Relaxed structures: Fm-3m CdF2(110) on P42/mnm TiO2(100)

2 cells of CdF2(110) on 3 of TiO2(100), with [001] along [01-1]; the film is strained by +4.5% and −4.8% in the plane and +0.8% along its normal. The learned potential PET-MAD placed the film on the substrate, for up to three pairs of terminations. DFT then relaxed up to 6 Å on each side of the interface, with the rest of the substrate held and the rest of the film rigid, and the same atoms of each slab alone.

The interface (20 Cd, 40 F, 48 O and 24 Ti atoms), relaxed in r2SCAN+rVV10:
132
Lattice="2.9574 4.5875 0 -5.9148 4.5875 0 0 0 50.4" pbc="T T F"
O -0.002 1.715 6.604
O -2.959 6.302 6.604
O -0.002 6.302 6.604
Ti -1.482 2.211 7.579
Ti -4.44 6.798 7.579
Ti -1.482 6.798 7.579
O -2.955 3.413 8.361
O 0.003 3.413 8.361
O -2.955 8 8.361
O -4.435 5.592 8.948
O -1.478 5.592 8.948
O 1.48 5.592 8.948
Ti -2.967 4.555 9.821
Ti -0.01 4.555 9.821
Ti -2.967 9.142 9.821
O -4.437 3.74 10.716
O -1.479 3.74 10.716
O 1.478 3.74 10.716
O 0 1.45 11.23
O -2.957 6.037 11.23
O 0.001 6.037 11.23
Ti -1.479 2.294 12.134
Ti 1.479 2.294 12.134
Ti -1.479 6.881 12.134
O -2.957 3.192 13.033
O 0 3.192 13.033
O -2.957 7.779 13.033
O -4.436 5.485 13.53
O -1.479 5.485 13.53
O 1.479 5.485 13.53
Ti 0 0 14.428
Ti -2.957 4.587 14.428
Ti 0 4.588 14.428
O -4.436 3.689 15.326
O -1.479 3.689 15.326
O 1.479 3.689 15.326
O 0 1.396 15.824
O -2.957 5.983 15.824
O 0 5.983 15.824
Ti -1.479 2.294 16.722
Ti 1.479 2.294 16.722
Ti -1.479 6.881 16.722
O -2.957 3.192 17.62
O 0 3.192 17.62
O -2.957 7.779 17.62
O -4.436 5.485 18.118
O -1.479 5.485 18.118
O 1.479 5.485 18.118
Ti 0 0 19.016
Ti -2.957 4.587 19.016
Ti 0 4.588 19.016
O -4.434 3.733 19.927
O -1.486 3.707 19.905
O 1.478 3.71 19.903
O -0.02 1.404 20.422
O -2.938 6.024 20.429
O -0.012 6.014 20.44
Ti -1.523 2.261 21.295
Ti -4.426 6.789 21.294
Ti -1.487 6.957 21.388
O -0.004 3.26 22.107
O -2.944 3.296 22.21
O -2.983 7.847 22.246
O -4.476 5.601 22.741
O -1.459 5.639 22.729
O 1.489 5.643 22.806
Ti -0.001 4.493 23.401
Ti -2.985 4.65 23.619
Ti 2.87 4.48 23.711
O 1.346 3.807 24.476
O -1.424 3.902 24.504
O -4.412 3.908 24.563
F -2.859 6.028 25.006
F -0.16 1.08 25.448
Cd -0.865 2.979 26.337
Cd -4.125 5.111 26.524
F -3.012 3.148 26.845
F 1.136 2.604 27.147
F -0.459 4.325 28.238
F -2.989 5.896 28.343
F -1.486 1.751 28.358
F -4.924 4.032 28.401
Cd -0.91 6.508 28.416
Cd 1.804 4.156 28.472
F 1.288 2.898 30.254
F -3.181 3.003 30.273
Cd -0.95 2.973 30.288
Cd -3.891 5.226 30.293
F -0.251 0.658 30.377
F -1.588 5.245 30.405
F -1.638 1.79 32.227
F -4.595 4.084 32.227
F -0.22 4.091 32.227
Cd 2.029 4.085 32.227
F -3.178 6.385 32.227
Cd -0.929 6.379 32.227
F -0.22 0.65 34.144
F -3.178 2.944 34.144
Cd -0.929 2.938 34.144
F 1.32 2.937 34.144
Cd -3.886 5.232 34.144
F -1.638 5.231 34.144
F -1.638 1.79 36.06
F -4.595 4.084 36.06
F -0.22 4.091 36.06
Cd 2.029 4.085 36.06
F -3.178 6.385 36.06
Cd -0.929 6.379 36.06
F -0.22 0.65 37.977
F -3.178 2.944 37.977
Cd -0.929 2.938 37.977
F 1.32 2.937 37.977
Cd -3.886 5.232 37.977
F -1.638 5.231 37.977
F -1.643 1.794 39.89
F -4.601 4.088 39.89
F -0.221 4.088 39.889
Cd 2.026 4.087 39.855
F -3.178 6.381 39.889
Cd -0.932 6.381 39.855
F -0.222 0.676 41.756
F 1.309 2.911 41.756
F -3.18 2.97 41.756
F -1.649 5.205 41.756
Cd -0.936 2.939 41.894
Cd -3.893 5.233 41.894
Cd 2.022 4.087 43.553
Cd -0.936 6.381 43.553
F -1.698 1.731 43.75
F -4.655 4.025 43.75
F -0.177 4.148 43.754
F -3.135 6.441 43.754

The strained slab of Fm-3m CdF2(110) alone (20 Cd and 40 F atoms), relaxed in r2SCAN+rVV10:
60
Lattice="2.9574 4.5875 0 -5.9148 4.5875 0 0 0 30.72" pbc="T T F"
F -0.217 0.671 6.724
F 1.22 2.836 6.724
F -3.173 2.965 6.723
F -1.736 5.129 6.723
Cd -0.976 2.901 6.914
Cd -3.934 5.194 6.914
Cd 1.981 4.047 8.585
Cd -0.976 6.341 8.584
F -1.689 1.725 8.702
F -4.647 4.018 8.703
F -0.263 4.076 8.702
F -3.22 6.37 8.703
F -0.269 0.606 10.569
F -3.225 2.899 10.568
Cd -0.976 2.901 10.607
F 1.272 2.901 10.568
Cd -3.934 5.195 10.607
F -1.684 5.195 10.567
F -1.684 1.752 12.486
F -4.641 4.045 12.486
Cd 1.982 4.047 12.486
F -0.266 4.052 12.486
F -3.224 6.346 12.486
Cd -0.975 6.34 12.486
F -0.266 0.612 14.403
F -3.224 2.905 14.403
Cd -0.975 2.9 14.403
F 1.274 2.898 14.403
Cd -3.932 5.194 14.403
F -1.684 5.192 14.403
F -1.684 1.752 16.32
F -4.641 4.045 16.32
Cd 1.982 4.047 16.32
F -0.266 4.052 16.32
F -3.224 6.346 16.32
Cd -0.975 6.34 16.32
F -0.266 0.612 18.237
F -3.224 2.905 18.237
Cd -0.975 2.9 18.236
F 1.274 2.898 18.236
Cd -3.932 5.194 18.236
F -1.684 5.192 18.236
F -1.689 1.756 20.149
F -4.647 4.05 20.149
F -0.267 4.049 20.148
Cd 1.98 4.048 20.114
F -3.224 6.343 20.148
Cd -0.978 6.342 20.114
F -0.268 0.637 22.015
F -3.226 2.931 22.015
F 1.263 2.873 22.015
F -1.695 5.166 22.015
Cd -0.982 2.901 22.154
Cd -3.939 5.195 22.154
Cd 1.976 4.048 23.813
Cd -0.982 6.342 23.813
F -1.744 1.693 24.01
F -4.701 3.986 24.01
F -0.223 4.109 24.013
F -3.181 6.403 24.013
